Relaxed point defects in Bi2TeO6 (Cmce)

Each is one defect in a periodic cell, named by the atoms that it adds and removes. Nearby atoms may have rearranged, and its site needn't be the most stable one. Unless it was free, the lattice is the bulk crystal's, which may come from another functional.

One O vacancy (Bi16O47Te8), relaxed in r2SCAN:
71
Lattice="2.6933 8.3323 5.3858 2.6933 -8.3323 5.3858 16.1599 0 10.7715" pbc="T T T"
Te 0.03 0.039 0.042
O 1.224 -0.534 1.691
Te 2.762 -0.038 2.714
O 2.96 -1.873 3.111
O 4.387 0.371 3.767
O 2.81 6.556 4.989
O 5.518 -1.844 5.051
Te 5.437 0.007 5.391
O 5.405 1.86 5.722
O 3.827 -0.342 6.441
O 9.229 -0.375 6.45
O 3.99 -4.236 6.731
O 6.689 -4.174 6.741
O 3.983 4.169 6.713
O 6.676 4.174 6.739
O 6.539 -0.35 6.99
O 5.391 -6.531 7.741
O 8.174 1.87 7.662
Bi 7.989 -5.43 8.049
Bi 5.303 2.91 7.967
Bi 5.271 -2.853 8.142
Te 8.149 0.028 8.069
Bi 7.955 5.479 8.182
O 8.241 -1.826 8.42
O 9.779 0.381 9.139
O 6.662 -4.104 9.404
O 9.363 -4.112 9.438
O 9.381 4.174 9.433
O 6.691 4.139 9.462
O 7.074 0.425 9.605
O 12.435 0.351 9.71
O 10.894 -1.848 10.385
Bi 7.964 -2.825 10.678
Bi 13.349 -2.826 10.714
Bi 10.677 5.498 10.681
Te 10.819 -0.005 10.768
Bi 8.117 2.904 10.844
Bi 13.29 2.887 10.842
Bi 10.671 -5.438 10.864
O 10.792 1.843 11.138
O 9.226 -0.383 11.832
O 14.561 -0.538 11.939
O 12.073 -4.161 12.082
O 14.759 -4.15 12.1
O 12.069 4.14 12.14
O 14.784 4.082 12.076
O 11.879 -0.407 12.393
O 13.477 1.793 13.09
Bi 13.376 -5.447 13.342
Bi 16.068 -2.871 13.545
Te 13.49 -0.041 13.471
Bi 16.069 2.953 13.493
Bi 13.344 5.48 13.525
O 16.279 6.502 13.793
O 13.497 -1.879 13.888
O 15.13 0.308 14.534
O 17.46 -4.158 14.782
O 14.749 -4.145 14.831
O 14.77 4.188 14.766
O 17.421 4.197 14.805
O 17.858 0.303 15.119
O 12.438 0.368 15.094
O 16.273 -1.868 15.813
Bi 18.761 -2.911 16.101
Te 16.212 -0.017 16.143
Bi 18.76 2.883 16.247
O 16.183 1.841 16.456
O 17.277 -0.382 17.774
O 18.756 1.862 18.446
Te 18.884 0.02 18.833
O 20.428 0.444 19.9

N in place of one O atom (Bi16NO47Te8, charge -1), loosely relaxed in r2SCAN:
72
Lattice="2.6933 -8.3323 5.3858 2.6933 -8.3323 -5.3858 8.0799 8.3323 0" pbc="T T T"
Bi 5.401 -5.448 -5.33
O 9.194 -0.364 -4.313
O 6.73 -4.16 -4.049
O 3.797 -8.716 -3.781
O 5.308 -6.492 -3.073
O 8.017 1.839 -3.055
Bi 2.711 -5.452 -2.757
Bi 8.079 -5.447 -2.766
Te 5.391 -8.325 -2.69
Te 8.099 0 -2.697
Bi 5.351 -2.852 -2.644
Bi 10.763 -2.887 -2.621
O 5.463 -10.16 -2.312
O 8.199 -1.832 -2.312
O 7.006 -7.952 -1.657
O 4.299 0.359 -1.603
O 9.693 0.4 -1.615
O 6.738 -12.478 -1.352
O 12.1 -4.179 -1.359
O 4.028 -4.137 -1.353
O 6.729 -4.137 -1.355
O 9.416 -4.159 -1.34
O 9.416 4.17 -1.337
O 4.291 -7.94 -1.079
O 9.661 -7.91 -1.078
O 6.997 0.382 -1.077
O 8.295 -10.185 -0.45
O 5.467 -1.837 -0.365
O 10.835 -1.828 -0.361
O 8.158 6.51 -0.375
Bi 5.386 -11.165 -0.056
Bi 2.667 -2.869 -0.078
Bi 8.066 -2.867 -0.078
Te 8.031 -8.371 0.026
Te 5.386 0.002 -0.004
Te 10.763 0.009 0.01
Bi 5.403 -5.465 0.073
Bi 10.793 -5.459 0.066
Bi 8.087 2.878 0.074
O 5.333 -14.814 0.367
O 2.614 -6.484 0.36
O 7.99 -6.51 0.383
O 5.315 1.838 0.368
N 6.482 -8.98 1.067
O 3.778 -0.386 1.072
O 9.139 -0.353 1.069
O 6.738 -12.499 1.339
O 4.052 -4.189 1.339
O 6.748 -4.185 1.337
O 9.437 -4.178 1.34
O 4.046 -12.508 1.362
O 9.43 4.148 1.351
O 6.738 4.156 1.354
O 3.716 -8.694 1.639
O 9.216 -8.733 1.621
O 6.465 -0.384 1.618
O 5.327 -6.505 2.3
O 7.984 1.847 2.325
Te 5.42 -8.369 2.618
Bi 2.722 -5.463 2.618
Bi 8.111 -5.462 2.61
Te 8.058 0.015 2.709
Bi 5.388 -2.864 2.763
Bi 10.781 -2.866 2.773
O 5.327 -10.19 3.131
O 8.15 -1.823 3.061
O 9.668 0.408 3.777
O 6.738 -4.162 4.018
O 9.425 -4.15 4.041
O 4.293 -7.911 4.277
Bi 8.045 -2.856 5.295
Te 2.718 -8.315 5.367

N in place of one O atom (Bi16NO47Te8, charge +1), loosely relaxed in r2SCAN:
72
Lattice="2.6933 -8.3323 5.3858 2.6933 -8.3323 -5.3858 8.0799 8.3323 0" pbc="T T T"
O 9.19 -0.457 -4.246
O 6.522 -4.18 -4.069
O 9.293 -4.137 -3.994
O 3.855 -8.523 -3.729
O 5.617 -6.47 -3.093
O 8.157 1.828 -3.009
Te 5.464 -8.285 -2.681
Bi 7.916 -5.432 -2.708
Te 8.101 -0.025 -2.677
Bi 10.632 -2.845 -2.639
Bi 2.42 -5.555 -2.484
Bi 5.388 -2.748 -2.512
O 5.484 -10.127 -2.253
O 7.995 -1.865 -2.321
O 7.113 -7.99 -1.645
O 9.751 0.199 -1.62
O 4.376 0.425 -1.591
O 3.952 -4.151 -1.507
O 6.734 -12.477 -1.309
O 6.67 -4.092 -1.325
O 9.382 -4.109 -1.308
O 12.07 -4.089 -1.336
O 9.325 4.201 -1.257
O 4.36 -7.825 -1.102
O 9.788 -7.969 -1.048
O 7.049 0.42 -1.046
O 5.53 -1.829 -0.416
O 8.243 -10.149 -0.34
O 11.109 -1.815 -0.342
O 8.281 6.509 -0.289
Bi 5.231 -11.121 -0.121
Bi 2.582 -2.849 -0.051
Bi 2.879 2.691 -0.079
N 5.222 -14.583 0.014
Te 2.769 -8.312 0.011
Te 8.142 -8.303 -0.009
Bi 8.028 -2.848 -0.019
Te 5.445 0.011 0.011
Bi 5.312 -5.435 0.101
Bi 10.779 -5.425 0.104
Bi 7.944 2.926 0.162
O 2.626 -6.469 0.302
O 8.068 -6.458 0.315
O 5.35 1.847 0.406
O 6.122 -13.947 0.813
O 6.511 -8.669 1.031
O 3.859 -0.458 1.085
O 9.263 -0.439 1.07
O 6.704 -4.16 1.333
O 3.988 -4.146 1.324
O 9.415 -4.127 1.387
O 9.332 4.216 1.409
O 12.11 -4.139 1.458
O 3.852 -8.631 1.625
O 6.542 -0.394 1.588
O 9.151 -8.614 1.668
O 5.451 -6.455 2.337
O 8.102 1.822 2.35
Bi 8.062 -5.423 2.591
Te 5.462 -8.305 2.681
Bi 2.626 -5.431 2.721
Te 8.137 -0.016 2.691
Bi 5.301 -2.859 2.79
Bi 10.67 -2.834 2.799
O 8.165 -1.857 3.04
O 5.58 -10.135 3.053
O 9.765 0.258 3.705
O 6.728 -4.145 3.989
O 9.374 -4.115 4.076
O 4.414 -7.952 4.292
Bi 7.937 -2.838 5.309
Te 2.739 -8.315 5.37

N in place of one O atom (Bi16NO47Te8, charge +3), loosely relaxed in r2SCAN:
72
Lattice="2.6933 -8.3323 5.3858 2.6933 -8.3323 -5.3858 8.0799 8.3323 0" pbc="T T T"
Te 10.694 -0.058 -5.357
O 9.088 -0.479 -4.268
O 6.716 -4.368 -3.981
O 3.7 -8.828 -3.758
O 4.946 -6.463 -3.289
O 8.07 1.844 -3.034
Bi 10.808 -2.916 -2.781
Te 5.266 -8.241 -2.724
Bi 2.61 -5.635 -2.661
Te 7.994 -0.016 -2.702
Bi 8.205 -5.507 -2.647
Bi 5.628 -2.899 -2.523
O 7.964 -1.86 -2.305
O 5.435 -10.03 -2.177
O 6.719 -7.546 -1.707
O 9.593 0.384 -1.565
O 4.086 -4.226 -1.487
O 4.178 0.453 -1.511
O 9.528 -4.165 -1.379
O 6.793 4.149 -1.357
O 4.12 -12.346 -1.35
O 1.388 -4.218 -1.306
O 6.838 -4.191 -1.287
O 9.712 -7.741 -1.155
O 4.128 -7.837 -1.081
O 6.917 0.39 -1.056
O 6.92 -12.343 -0.899
O 10.796 -1.813 -0.4
O 5.363 -1.892 -0.35
O 8.027 6.422 -0.314
O 8.151 -10.788 -0.085
Bi 2.828 -2.93 -0.13
Bi 8.286 -2.921 -0.056
Bi 5.468 5.329 -0.055
Bi 4.847 -10.748 -0.02
Te 7.999 -8.214 -0.033
Bi 10.998 -5.445 0.037
Te 5.364 -0.055 0.021
Te 10.662 0.044 0.033
Bi 3.157 2.417 -0.012
Bi 5.539 -5.526 0.1
Bi 8.139 2.81 0.076
N 7.26 -11.654 0.153
O 7.908 -6.381 0.323
O 5.158 -14.901 0.441
O 5.27 1.809 0.394
O 2.488 -6.462 0.467
O 3.687 -0.298 1.049
O 9.101 -0.457 1.082
O 6.35 -8.63 1.164
O 1.38 -4.2 1.337
O 6.868 -4.176 1.343
O 9.596 -4.19 1.332
O 6.761 4.101 1.322
O 4.26 -12.495 1.376
O 4.133 -4.177 1.45
O 3.714 -8.773 1.556
O 6.4 -0.36 1.631
O 9.081 -8.575 1.676
O 8.134 1.841 2.269
O 5.137 -6.491 2.395
Bi 2.704 -5.489 2.551
Bi 8.313 -5.51 2.572
Bi 5.682 -2.924 2.641
Te 5.299 -8.332 2.734
Te 8.057 0.018 2.721
Bi 10.877 -2.887 2.874
O 5.305 -10.169 3.103
O 7.957 -1.83 3.098
O 9.702 0.282 3.735
O 6.84 -4.31 3.994
O 4.215 -7.986 4.372

N in place of one O atom (Bi16NO47Te8, atomic moments summing to 0.7 μB), relaxed in r2SCAN:
72
Lattice="2.6933 -8.3323 5.3858 2.6933 -8.3323 -5.3858 8.0799 8.3323 0" pbc="T T T"
Te 10.766 0 -5.376
Bi 5.399 -5.453 -5.316
O 9.162 -0.382 -4.306
O 4.052 -4.18 -4.038
O 6.742 -4.18 -4.037
O 3.782 -8.718 -3.766
O 5.318 -6.5 -3.06
O 8.019 1.837 -3.051
Bi 2.707 -5.454 -2.767
Bi 8.103 -5.458 -2.771
Te 5.392 -8.334 -2.693
Te 8.078 0.002 -2.686
Bi 5.388 -2.889 -2.619
Bi 10.755 -2.885 -2.626
O 5.455 -10.167 -2.315
O 8.143 -1.835 -2.327
O 7.021 -7.959 -1.649
O 4.297 0.365 -1.608
O 9.692 0.37 -1.619
O 1.344 -4.153 -1.35
O 6.728 -4.156 -1.351
O 12.102 -4.172 -1.363
O 4.037 -4.151 -1.348
O 9.418 -4.151 -1.344
O 4.309 -7.939 -1.07
O 9.706 -7.93 -1.089
O 6.992 0.386 -1.073
O 8.221 -10.172 -0.37
O 5.47 -1.839 -0.36
O 10.867 -1.831 -0.355
O 8.152 6.501 -0.367
Bi 5.361 -11.216 -0.079
Bi 2.678 -2.875 -0.075
Bi 8.065 -2.88 -0.071
Te 2.698 -8.326 0.003
Te 8.113 -8.323 -0.028
Te 5.387 -0.004 0.003
Bi 10.783 -5.453 0.07
Bi 5.397 -5.441 0.069
Bi 8.096 2.881 0.062
O 2.615 -6.486 0.347
O 8.011 -6.483 0.34
O 5.319 -14.829 0.37
O 5.314 1.831 0.37
N 6.37 -8.772 0.964
O 3.782 -0.393 1.078
O 9.16 -0.379 1.059
O 1.354 -4.171 1.339
O 4.043 -4.171 1.337
O 6.738 -4.174 1.347
O 9.43 -4.177 1.344
O 12.12 -4.186 1.349
O 6.745 4.15 1.344
O 9.162 -8.691 1.623
O 6.48 -0.381 1.618
O 3.722 -8.668 1.66
O 5.319 -6.49 2.326
O 8.022 1.837 2.317
Bi 2.704 -5.452 2.61
Bi 8.094 -5.461 2.611
Te 5.364 -8.326 2.714
Te 8.095 0.003 2.679
Bi 5.373 -2.884 2.764
Bi 10.762 -2.883 2.76
O 5.44 -10.173 3.046
O 8.161 -1.829 3.059
O 9.687 0.391 3.776
O 4.038 -4.161 4.034
O 6.734 -4.16 4.033
O 9.421 -4.158 4.033
O 4.301 -7.947 4.326
Bi 8.061 -2.879 5.307

N in place of one O atom (Bi16NO47Te8, charge +2, atomic moments summing to 0.8 μB), loosely relaxed in r2SCAN:
72
Lattice="2.6933 -8.3323 5.3858 2.6933 -8.3323 -5.3858 8.0799 8.3323 0" pbc="T T T"
Bi 5.591 -5.543 -5.181
O 9.218 -0.376 -4.289
O 9.402 -4.156 -4.039
O 4.087 -4.145 -4.046
O 6.775 -4.142 -4.015
O 3.882 -8.772 -3.741
O 5.372 -6.495 -3.083
O 8.063 1.855 -3.064
Te 5.465 -8.33 -2.667
Bi 8.089 -5.398 -2.681
Bi 2.653 -5.325 -2.713
Bi 10.726 -2.862 -2.697
Te 8.118 0.018 -2.702
Bi 5.296 -2.85 -2.645
O 8.189 -1.812 -2.316
O 5.612 -10.147 -2.237
O 4.383 0.314 -1.658
O 7.053 -7.846 -1.602
O 9.747 0.381 -1.62
O 4.084 -12.403 -1.429
O 6.702 -4.153 -1.354
O 9.357 4.216 -1.391
O 3.985 -4.12 -1.287
O 9.42 -4.116 -1.349
O 4.359 -7.92 -1.083
O 9.773 -7.852 -1.121
O 7.033 0.418 -1.078
O 5.891 -14.028 -0.496
O 8.267 -10.1 -0.472
O 10.99 -1.833 -0.397
O 5.562 -1.823 -0.294
O 8.192 6.353 -0.284
Bi 2.605 -2.817 -0.065
Bi 8.013 -2.817 -0.136
Bi 5.087 -11.033 -0.008
Te 2.744 -8.314 -0.032
Te 8.151 -8.287 -0.019
Te 0.067 -0.151 -0.011
Te 5.422 0.03 -0.03
Bi 7.948 2.938 -0.008
Bi 5.312 -5.389 0.133
Bi 10.657 -5.439 0.107
N 5.183 -14.724 0.28
O 2.698 -6.474 0.336
O 5.264 1.878 0.308
O 8.151 -6.452 0.381
O 6.556 -8.708 1.039
O 9.237 -0.429 1.039
O 3.862 -0.392 1.101
O 9.372 4.171 1.244
O 6.717 -4.093 1.327
O 12.046 -4.084 1.341
O 9.375 -4.164 1.368
O 3.877 -8.762 1.543
O 4.026 -4.11 1.515
O 9.24 -8.731 1.578
O 6.501 -0.215 1.613
O 5.384 -6.518 2.342
O 8.246 1.862 2.296
Bi 2.495 -5.522 2.449
Bi 7.965 -5.416 2.611
Bi 5.529 -2.624 2.59
Te 5.454 -8.355 2.666
Bi 10.635 -2.858 2.749
Te 8.142 0.021 2.663
O 5.55 -10.205 2.987
O 8.003 -1.837 2.971
O 9.784 0.169 3.684
O 6.51 -4.066 4.018
O 9.289 -4.119 4.031
O 4.409 -8.127 4.319
Bi 7.941 -2.817 5.321

Sb in place of one Te atom (Bi16O48SbTe7, charge -1), loosely relaxed in r2SCAN:
72
Lattice="2.6933 -8.3323 5.3858 2.6933 -8.3323 -5.3858 8.0799 8.3323 0" pbc="T T T"
Bi 5.387 -5.455 -5.307
O 9.154 -0.412 -4.257
O 4.055 -4.17 -4.039
O 6.74 -4.179 -4.035
O 3.826 -8.732 -3.735
O 5.335 -6.498 -3.062
O 8.012 1.835 -3.063
Bi 2.705 -5.475 -2.821
Bi 8.093 -5.454 -2.769
Te 5.387 -8.339 -2.689
Te 8.085 -0.006 -2.702
Bi 5.374 -2.876 -2.604
Bi 10.758 -2.875 -2.633
O 5.5 -10.168 -2.289
O 8.129 -1.836 -2.29
O 6.983 -7.929 -1.597
O 4.312 0.387 -1.617
O 9.673 0.399 -1.594
O 4.039 -12.472 -1.353
O 9.429 -4.151 -1.351
O 9.417 4.169 -1.353
O 6.729 -12.484 -1.339
O 6.734 -4.152 -1.347
O 4.032 -4.142 -1.343
O 4.298 -7.934 -1.074
O 9.666 -7.935 -1.094
O 6.985 0.401 -1.089
O 8.153 -10.163 -0.374
O 5.463 -1.832 -0.374
O 10.847 -1.829 -0.389
O 8.179 6.447 -0.384
Bi 5.376 -11.2 -0.071
Bi 2.64 -2.865 -0.094
Bi 8.079 -2.887 -0.07
Te 2.696 -8.33 0
Te 8.079 -8.33 0.002
Sb 0.005 0.005 0
Te 5.393 0.001 -0.002
Bi 10.823 -5.458 0.093
Bi 5.385 -5.442 0.071
Bi 8.087 2.872 0.073
O 5.316 -14.769 0.381
O 2.626 -6.499 0.386
O 8.009 -6.498 0.376
O 5.324 1.834 0.372
O 6.491 -8.737 1.09
O 3.805 -0.391 1.092
O 9.177 -0.396 1.076
O 6.733 -4.176 1.345
O 9.433 -4.188 1.343
O 6.734 4.154 1.339
O 4.047 -12.496 1.352
O 4.039 -4.18 1.354
O 9.426 4.143 1.351
O 3.801 -8.726 1.593
O 9.165 -8.719 1.613
O 6.491 -0.4 1.597
O 5.353 -6.495 2.286
O 7.972 1.839 2.289
Bi 2.703 -5.455 2.63
Bi 8.087 -5.454 2.604
Te 5.391 -8.325 2.7
Te 8.087 0.01 2.69
Bi 5.371 -2.876 2.765
Bi 10.759 -2.847 2.82
O 5.458 -10.164 3.066
O 8.141 -1.83 3.066
O 9.646 0.407 3.739
O 6.723 -4.152 4.034
O 9.41 -4.155 4.04
O 4.322 -7.907 4.252
Bi 8.063 -2.878 5.31

Sb in place of one Te atom (Bi16O48SbTe7, charge +1), loosely relaxed in r2SCAN:
72
Lattice="2.6933 -8.3323 5.3858 2.6933 -8.3323 -5.3858 8.0799 8.3323 0" pbc="T T T"
Bi 5.512 -5.43 -5.318
O 9.21 0.049 -4.309
O 4.044 -4.244 -4.052
O 6.768 -4.152 -4.047
O 3.844 -8.777 -3.848
O 5.342 -6.532 -3.113
O 7.86 1.917 -2.966
Bi 8.106 -5.435 -2.762
Te 5.391 -8.353 -2.697
Bi 5.361 -2.873 -2.652
Bi 2.707 -5.427 -2.65
Bi 10.79 -2.883 -2.615
Te 8.007 0.1 -2.593
O 8.29 -1.735 -2.444
O 5.445 -10.181 -2.294
O 6.996 -7.959 -1.614
O 4.331 0.398 -1.614
O 9.636 0.507 -1.573
O 4.043 -4.135 -1.35
O 6.732 -4.111 -1.389
O 9.405 -4.107 -1.355
O 1.373 -4.181 -1.34
O 12.11 -4.2 -1.328
O 4.265 -7.898 -1.142
O 9.72 -7.944 -1.098
O 6.998 0.338 -0.984
O 8.206 -10.167 -0.376
O 5.451 -1.845 -0.394
O 10.854 -1.8 -0.409
O 8.065 6.28 -0.341
Bi 5.37 -11.262 -0.066
Bi 8.034 -2.84 -0.076
Te 2.708 -8.309 -0.006
Te 8.117 -8.332 -0.026
Bi 2.713 -2.902 -0.034
Te 5.362 -0.025 0.033
Bi 5.44 -5.432 0.059
Bi 10.684 -5.438 0.063
Bi 8.089 2.872 0.089
O 8.04 -6.494 0.34
O 2.665 -6.472 0.367
O 5.285 1.814 0.395
O 12.674 -7.032 0.796
O 6.535 -8.757 1.075
O 3.796 -0.462 1.096
O 9.199 -0.393 1.063
O 4.058 -4.189 1.333
O 6.738 -4.136 1.319
O 9.394 -4.125 1.326
O 6.75 4.148 1.341
O 1.372 -4.198 1.352
O 12.125 -4.25 1.35
O 3.838 -8.684 1.577
O 9.212 -8.709 1.6
O 6.491 -0.415 1.609
O 5.421 -6.475 2.26
O 8.04 1.826 2.313
Te 5.453 -8.306 2.641
Bi 2.713 -5.472 2.583
Bi 8.075 -5.437 2.603
Bi 10.77 -2.922 2.749
Te 8.113 -0.008 2.672
Bi 5.365 -2.855 2.782
O 8.176 -1.844 3.042
O 5.415 -10.109 3.114
O 9.745 0.34 3.703
O 4.043 -4.169 4.039
O 9.423 -4.179 4.022
O 6.753 -4.12 4.031
O 4.342 -7.763 4.243
Sb 2.859 -8.524 5.207
Bi 8.112 -2.871 5.283

Ti in place of one Te atom (Bi16O48Te7Ti, charge -2), loosely relaxed in r2SCAN:
72
Lattice="2.6933 -8.3323 5.3858 2.6933 -8.3323 -5.3858 8.0799 8.3323 0" pbc="T T T"
O 9.317 -0.353 -4.223
O 6.633 -4.187 -4.045
O 9.33 -4.169 -4.033
O 3.985 -8.829 -3.796
O 5.45 -6.522 -3.066
O 8.129 1.835 -3.062
Bi 2.553 -5.476 -2.819
Bi 7.922 -5.439 -2.783
Te 5.448 -8.374 -2.706
Te 8.179 -0.012 -2.727
Bi 5.238 -2.882 -2.618
Bi 10.612 -2.845 -2.64
O 2.85 -1.825 -2.309
O 8.241 -1.843 -2.306
O 5.625 -10.188 -2.246
O 7.049 -7.939 -1.587
O 4.417 0.363 -1.604
O 9.762 0.375 -1.588
O 6.652 -4.148 -1.36
O 12.015 -4.131 -1.372
O 9.33 4.171 -1.374
O 6.616 -12.518 -1.318
O 3.945 -4.131 -1.338
O 9.335 -4.141 -1.342
O 4.376 -7.964 -1.088
O 9.729 -7.955 -1.105
O 7.091 0.369 -1.104
O 8.368 6.502 -0.475
O 8.234 -10.175 -0.388
O 5.584 -1.841 -0.383
O 10.934 -1.832 -0.394
Bi 5.234 -11.207 -0.06
Bi 7.937 -2.871 -0.064
Bi 2.425 -2.765 -0.114
Te 2.776 -8.332 -0.003
Te 8.142 -8.341 -0.006
Ti 0.049 0.013 -0.008
Te 5.499 -0.011 -0.002
Bi 7.785 -13.923 0.095
Bi 5.208 -5.416 0.052
Bi 10.612 -5.43 0.09
Bi 7.927 2.89 0.061
O 2.752 -6.496 0.37
O 8.138 -6.511 0.381
O 5.493 1.823 0.372
O 5.649 -14.823 0.456
O 6.599 -8.776 1.116
O 3.938 -0.405 1.106
O 9.29 -0.391 1.099
O 6.636 -4.166 1.31
O 12.033 -4.188 1.315
O 9.316 4.17 1.328
O 6.651 -12.492 1.374
O 3.944 -4.199 1.393
O 9.317 -4.18 1.35
O 9.283 -8.75 1.576
O 3.909 -8.72 1.566
O 6.619 -0.429 1.584
O 5.547 -6.494 2.252
O 8.092 1.844 2.289
Bi 2.522 -5.439 2.62
Bi 7.908 -5.439 2.612
Te 5.465 -8.31 2.717
Te 8.181 0.017 2.713
Bi 5.217 -2.893 2.764
Bi 10.627 -2.793 2.866
O 8.258 -1.828 3.078
O 9.694 0.395 3.806
O 6.635 -4.15 3.997
O 9.324 -4.135 4.064
O 4.385 -7.874 4.196
Bi 7.868 -2.894 5.316

Ti in place of one Te atom (Bi16O48Te7Ti), loosely relaxed in r2SCAN:
72
Lattice="2.6933 -8.3323 5.3858 2.6933 -8.3323 -5.3858 8.0799 8.3323 0" pbc="T T T"
Bi 5.507 -5.453 -5.305
O 9.233 0.078 -4.291
O 4.04 -4.259 -4.058
O 6.764 -4.165 -4.054
O 3.878 -8.725 -3.845
O 5.387 -6.515 -3.09
O 7.831 1.934 -2.946
Bi 8.105 -5.44 -2.757
Te 5.366 -8.353 -2.714
Bi 2.688 -5.452 -2.67
Bi 5.35 -2.882 -2.648
Bi 10.784 -2.859 -2.618
Te 8.032 0.103 -2.62
O 8.298 -1.736 -2.457
O 5.484 -10.182 -2.282
O 6.995 -7.958 -1.614
O 4.336 0.391 -1.609
O 9.646 0.522 -1.572
O 6.734 -4.12 -1.381
O 9.412 -4.108 -1.367
O 1.365 -4.166 -1.343
O 12.111 -4.195 -1.33
O 4.042 -4.14 -1.344
O 4.276 -7.903 -1.127
O 9.706 -7.945 -1.099
O 7.011 0.324 -1.001
O 8.196 -10.165 -0.37
O 5.459 -1.853 -0.397
O 10.845 -1.804 -0.421
O 8.016 6.382 -0.368
Ti 0.158 -0.194 -0.166
Bi 5.373 -11.255 -0.068
Bi 8.056 -2.846 -0.077
Te 2.717 -8.314 -0.009
Te 8.104 -8.322 -0.03
Bi 2.705 -2.884 -0.049
Te 5.383 -0.027 0.031
Bi 5.425 -5.448 0.069
Bi 10.712 -5.449 0.09
Bi 8.082 2.878 0.09
O 8.035 -6.482 0.339
O 2.676 -6.479 0.386
O 5.307 1.816 0.385
O 12.633 -7.012 0.818
O 6.53 -8.731 1.07
O 3.824 -0.458 1.1
O 9.199 -0.384 1.05
O 4.048 -4.177 1.332
O 6.734 -4.133 1.317
O 9.393 -4.118 1.335
O 6.747 4.16 1.337
O 1.369 -4.194 1.351
O 12.126 -4.238 1.355
O 3.844 -8.726 1.558
O 9.212 -8.695 1.595
O 6.506 -0.417 1.604
O 5.391 -6.488 2.284
O 8.007 1.837 2.292
Bi 2.713 -5.471 2.59
Bi 8.078 -5.438 2.603
Te 5.439 -8.324 2.662
Te 8.144 0.004 2.689
Bi 5.353 -2.853 2.793
Bi 10.749 -2.885 2.786
O 5.501 -10.162 3.049
O 8.164 -1.85 3.033
O 9.707 0.336 3.716
O 4.044 -4.178 4.046
O 9.408 -4.171 4.026
O 6.745 -4.124 4.04
O 4.319 -7.974 4.204
Bi 8.118 -2.847 5.28

Ti in place of one Te atom (Bi16O48Te7Ti, charge +2), loosely relaxed in r2SCAN:
72
Lattice="2.6933 -8.3323 5.3858 2.6933 -8.3323 -5.3858 8.0799 8.3323 0" pbc="T T T"
Ti 10.572 -0.273 -5.301
Bi 5.553 -5.337 -5.203
O 9.061 -0.237 -4.186
O 4.115 -4.234 -4.052
O 6.814 -4.132 -3.969
O 3.705 -8.587 -3.776
O 5.327 -6.473 -3.183
Te 5.272 -8.329 -2.713
Bi 8.216 -5.452 -2.707
Te 7.934 0.042 -2.661
Bi 2.818 -5.434 -2.636
Bi 10.936 -2.868 -2.608
Bi 5.556 -2.809 -2.546
O 5.263 -10.161 -2.278
O 7.896 -1.789 -2.261
O 6.863 -7.91 -1.618
O 4.198 0.299 -1.637
O 9.499 0.445 -1.545
O 1.437 -4.21 -1.352
O 4.095 -4.182 -1.358
O 4.118 -12.508 -1.337
O 9.5 -4.156 -1.329
O 6.817 -4.14 -1.299
O 4.161 -7.793 -1.151
O 9.578 -7.843 -1.11
O 6.8 0.512 -1.055
O 8.066 -10.149 -0.4
O 10.762 -1.795 -0.39
O 5.395 -1.853 -0.34
O 7.921 6.346 -0.317
Bi 5.488 -11.248 -0.073
Te 8.018 -8.319 -0.05
Bi 5.58 5.446 -0.072
Bi 2.814 -2.909 -0.028
Bi 8.19 -2.857 -0.015
Te 5.264 -0.012 0.021
Te 10.686 0.034 -0.018
Bi 5.548 -5.456 0.106
Bi 10.805 -5.438 0.051
Bi 8.209 2.848 0.107
O 4.925 1.844 0.349
O 2.506 -6.459 0.366
O 7.899 -6.485 0.363
O 6.385 -8.732 1.002
O 3.707 -0.501 1.114
O 9.113 -0.373 1.113
O 4.14 -12.579 1.344
O 1.423 -4.162 1.349
O 9.502 -4.199 1.325
O 6.787 4.136 1.342
O 4.116 -4.159 1.354
O 6.826 -4.165 1.41
O 9.031 -8.677 1.611
O 3.705 -8.647 1.581
O 6.372 -0.232 1.617
O 5.255 -6.507 2.336
O 10.518 -6.457 2.346
O 7.991 1.883 2.34
Te 5.372 -8.354 2.575
Bi 2.824 -5.492 2.6
Bi 8.233 -5.53 2.636
Te 8.063 0.043 2.728
Bi 5.521 -2.884 2.794
Bi 10.899 -2.928 2.763
O 5.269 -10.16 3.036
O 7.974 -1.805 3.066
O 9.577 0.369 3.88
O 9.465 -4.188 3.998
O 4.158 -4.223 4.09
O 6.775 -4.232 4.14
O 4.244 -8.122 4.35
O 3.939 -6.794 4.765
